Relaxed crystal structures

SmNiSi3 (I4mm), relaxed in r2SCAN:
{"group": "I4mm", "cell": {"a": 4.144, "c": 9.368}, "sites": [["Sm", "2a", 0, 0, 0], ["Ni", "2a", 0, 0, 0.3493], ["Si", "2a", 0, 0, 0.5917], ["Si", "4b", 0, 0.5, 0.2438]]}

Er2Ni3Si5 (Ibam), relaxed in r2SCAN:
{"group": "Ibam", "cell": {"a": 9.515, "b": 10.967, "c": 5.595}, "sites": [["Er", "8j", 0.2363, 0.3687, 0], ["Ni", "4a", 0, 0, 0.25], ["Ni", "8j", 0.114, 0.6339, 0], ["Si", "4b", 0.5, 0, 0.25], ["Si", "8g", 0, 0.2349, 0.25], ["Si", "8j", 0.1518, 0.1075, 0]]}
